Relaxed structures: P4/mbm V3B2(100) on C2/m Ga2O3(100)

1 cell of V3B2(100) on 1 of Ga2O3(100), with [001] along [010]; the film is strained by +1.9% and +1.2% in the plane and −0.4% along its normal. The learned potential PET-MAD placed the film on the substrate, for up to three pairs of terminations. DFT then relaxed up to 6 Å on each side of the interface, with the rest of the substrate held and the rest of the film rigid, and the same atoms of each slab alone.

The interface (8 B, 16 Ga, 24 O and 12 V atoms), relaxed in r2SCAN+rVV10:
60
Lattice="3.0397 0 0 0 5.807 0 0 0 48" pbc="T T F"
O 1.518 1.219 7.127
O 1.52 4.522 7.145
Ga 3.038 5.777 7.404
Ga 1.519 2.866 8.005
O 3.039 2.854 9.066
O 0 5.8 9.295
Ga 1.52 5.769 10.309
Ga 3.038 2.958 11.015
O 1.519 1.573 11.22
O 1.518 4.153 11.15
O 0 2.749 13.039
O 0 0.141 13.127
Ga 1.52 1.353 13.207
Ga 0 4.341 14.014
O 1.52 1.485 15.137
O 1.52 4.299 15.053
Ga 0 1.442 16.176
Ga 1.52 4.431 16.983
O 0 5.643 17.063
O 0 3.035 17.151
O 1.52 4.206 18.98
O 1.52 1.599 19.068
Ga 0 2.811 19.148
Ga 1.52 5.799 19.956
O 0 5.756 20.994
O 0 2.943 21.078
Ga 1.52 2.9 22.117
Ga 0 0.081 22.925
O 1.52 1.293 23.005
O 1.52 4.492 23.093
O 3.039 5.665 24.931
O 3.039 2.996 25.024
Ga 1.519 4.218 25.025
Ga 3.039 1.415 25.999
O 1.519 4.376 26.906
O 1.519 1.432 27.079
Ga 3.039 4.322 27.878
O 0.001 5.793 28.981
Ga 1.521 1.145 29.104
O 3.039 2.996 29.117
V 1.517 3.387 30.506
B 1.519 1.358 31.244
V 3.039 5.402 31.549
V 0 2.538 32.367
B 1.519 4.178 32.676
V 1.519 0.593 33.307
B 1.519 2.882 33.979
V 3.039 4.547 34.353
V 3.039 1.649 35.143
B 1.519 5.787 35.524
V 1.52 3.53 36.165
B 1.519 1.273 36.778
V 3.038 5.39 37.172
V 3.039 2.518 37.954
B 1.519 4.172 38.41
V 1.519 0.623 38.936
B 1.52 2.829 39.631
V 3.038 4.523 40.047
V 0 1.507 40.721
B 1.52 0.021 40.945

The strained slab of P4/mbm V3B2(100) alone (8 B and 12 V atoms), relaxed in r2SCAN+rVV10:
20
Lattice="3.0397 0 0 0 5.807 0 0 0 24" pbc="T T F"
V 1.518 3.442 6.811
B 1.518 1.305 7.481
V 3.037 5.446 7.773
V 3.038 2.547 8.521
B 1.518 4.196 8.914
V 1.518 0.612 9.568
B 1.518 2.898 10.202
V 3.037 4.559 10.586
V 3.037 1.669 11.369
B 1.517 5.803 11.76
V 1.518 3.55 12.398
B 1.517 1.292 13.01
V 3.037 5.409 13.405
V 3.038 2.537 14.187
B 1.517 4.191 14.643
V 1.517 0.642 15.169
B 1.518 2.849 15.864
V 3.037 4.543 16.279
V 3.038 1.527 16.953
B 1.518 0.041 17.178

The interface (8 B, 16 Ga, 24 O and 12 V atoms), relaxed in r2SCAN+rVV10:
60
Lattice="3.0397 0 0 0 5.807 0 0 0 48" pbc="T T F"
O 1.518 1.219 7.195
O 1.52 4.522 7.214
Ga 3.038 5.777 7.472
Ga 1.519 2.866 8.073
O 3.039 2.854 9.135
O 0 5.8 9.363
Ga 1.52 5.769 10.377
Ga 3.038 2.958 11.083
O 1.518 4.153 11.218
O 1.519 1.573 11.288
O 0 2.749 13.107
O 0 0.141 13.195
Ga 1.52 1.353 13.275
Ga 0 4.341 14.083
O 1.52 4.299 15.121
O 1.52 1.485 15.205
Ga 0 1.442 16.244
Ga 1.52 4.431 17.052
O 0 5.643 17.132
O 0 3.035 17.22
O 1.52 4.206 19.048
O 1.52 1.599 19.136
Ga 0 2.811 19.216
Ga 1.52 5.799 20.024
O 0 2.943 21.147
O 0 5.756 21.063
Ga 1.52 2.9 22.185
Ga 0 0.081 22.993
O 1.52 1.293 23.073
O 1.52 4.492 23.161
O 0.001 5.668 24.981
O 0.001 3.099 25.078
Ga 1.521 4.294 25.174
Ga 0.001 1.475 25.907
O 1.52 1.407 26.916
O 1.52 4.411 27.15
Ga 0 4.457 28.217
O 0 2.594 28.833
Ga 1.52 1.298 28.861
O 0 4.673 30.188
V 0 2.837 30.791
B 1.52 1.371 31.169
V 1.52 4.872 31.515
B 1.52 2.675 32.357
V 0 0.97 32.716
V 0 3.888 33.495
B 1.52 5.518 33.846
V 1.52 1.99 34.519
B 1.52 4.246 35.121
V 0 0.112 35.497
V 0 3.013 36.324
B 1.52 1.348 36.706
V 1.52 4.897 37.311
B 1.519 2.631 37.983
V 0 0.987 38.352
V 3.039 3.87 39.121
B 1.52 5.603 39.482
V 1.521 2.011 40.27
B 1.52 4.334 40.647
V 3.039 5.785 41.015

The strained slab of P4/mbm V3B2(100) alone (8 B and 12 V atoms), relaxed in r2SCAN+rVV10:
20
Lattice="3.0397 0 0 0 5.807 0 0 0 24" pbc="T T F"
V 3.036 3.359 6.888
B 1.516 1.896 7.249
V 1.516 5.351 7.643
B 1.516 3.158 8.441
V 3.036 1.397 8.773
V 3.036 4.336 9.566
B 1.516 0.161 9.932
V 1.516 2.431 10.587
B 1.516 4.695 11.203
V 3.036 0.566 11.584
V 3.036 3.461 12.407
B 1.516 1.796 12.789
V 1.516 5.345 13.393
B 1.515 3.079 14.065
V 3.035 1.435 14.435
V 3.035 4.318 15.204
B 1.516 0.244 15.565
V 1.516 2.459 16.353
B 1.515 4.781 16.729
V 3.035 0.426 17.097

The interface (8 B, 16 Ga, 24 O and 12 V atoms), relaxed in r2SCAN+rVV10:
60
Lattice="3.0397 0 0 0 5.807 0 0 0 48" pbc="T T F"
O 1.518 1.219 6.925
O 1.52 4.522 6.943
Ga 3.038 5.777 7.202
Ga 1.519 2.866 7.802
O 3.039 2.854 8.864
O 0 5.8 9.092
Ga 1.52 5.769 10.107
Ga 3.038 2.958 10.813
O 1.518 4.153 10.948
O 1.519 1.573 11.017
O 0 2.749 12.836
O 0 0.141 12.924
Ga 1.52 1.353 13.004
Ga 0 4.341 13.812
O 1.52 1.485 14.935
O 1.52 4.299 14.851
Ga 0 1.442 15.973
Ga 1.52 4.431 16.781
O 0 3.035 16.949
O 0 5.643 16.861
O 1.52 4.206 18.778
O 1.52 1.599 18.866
Ga 0 2.811 18.946
Ga 1.52 5.799 19.753
O 0 5.756 20.792
O 0 2.943 20.876
Ga 1.52 2.9 21.915
Ga 0 0.081 22.722
O 1.52 1.293 22.802
O 1.52 4.492 22.89
O 0 5.663 24.715
O 0 3.029 24.819
Ga 1.52 4.247 24.858
Ga 0 1.429 25.728
O 1.52 1.388 26.779
O 1.52 4.404 26.762
Ga 0 4.345 27.772
Ga 1.52 1.547 28.727
O 0 2.778 28.699
O 0 0.024 28.862
V 0 0.041 30.879
B 1.52 1.54 30.861
V 0 2.886 31.658
B 1.52 4.584 32.045
V 1.52 0.962 32.81
B 1.52 3.245 33.284
V 0 4.895 33.723
V 0 2.03 34.524
B 1.52 0.324 34.949
V 1.52 3.868 35.548
B 1.52 1.621 36.186
V 0 5.753 36.567
V 0.001 2.854 37.362
B 1.52 4.513 37.755
V 1.521 0.984 38.376
B 1.52 3.196 39.054
V 0.002 4.85 39.422
V 0.003 1.95 40.16
B 1.521 0.331 40.455
V 1.521 4.074 41.129

The strained slab of P4/mbm V3B2(100) alone (8 B and 12 V atoms), relaxed in r2SCAN+rVV10:
20
Lattice="3.0397 0 0 0 5.807 0 0 0 24" pbc="T T F"
B 1.52 1.546 6.789
V 0 0.05 7.048
V 0 2.827 7.715
B 1.52 4.521 8.126
V 1.52 0.919 8.819
B 1.52 3.193 9.348
V 0 4.842 9.804
V 0 1.976 10.577
B 1.52 0.283 10.992
V 1.52 3.824 11.602
B 1.52 1.579 12.236
V 0 5.712 12.617
V 0.001 2.812 13.412
B 1.52 4.472 13.805
V 1.521 0.943 14.426
B 1.52 3.154 15.104
V 0.002 4.808 15.472
V 0.003 1.909 16.21
B 1.521 0.289 16.504
V 1.521 4.033 17.179
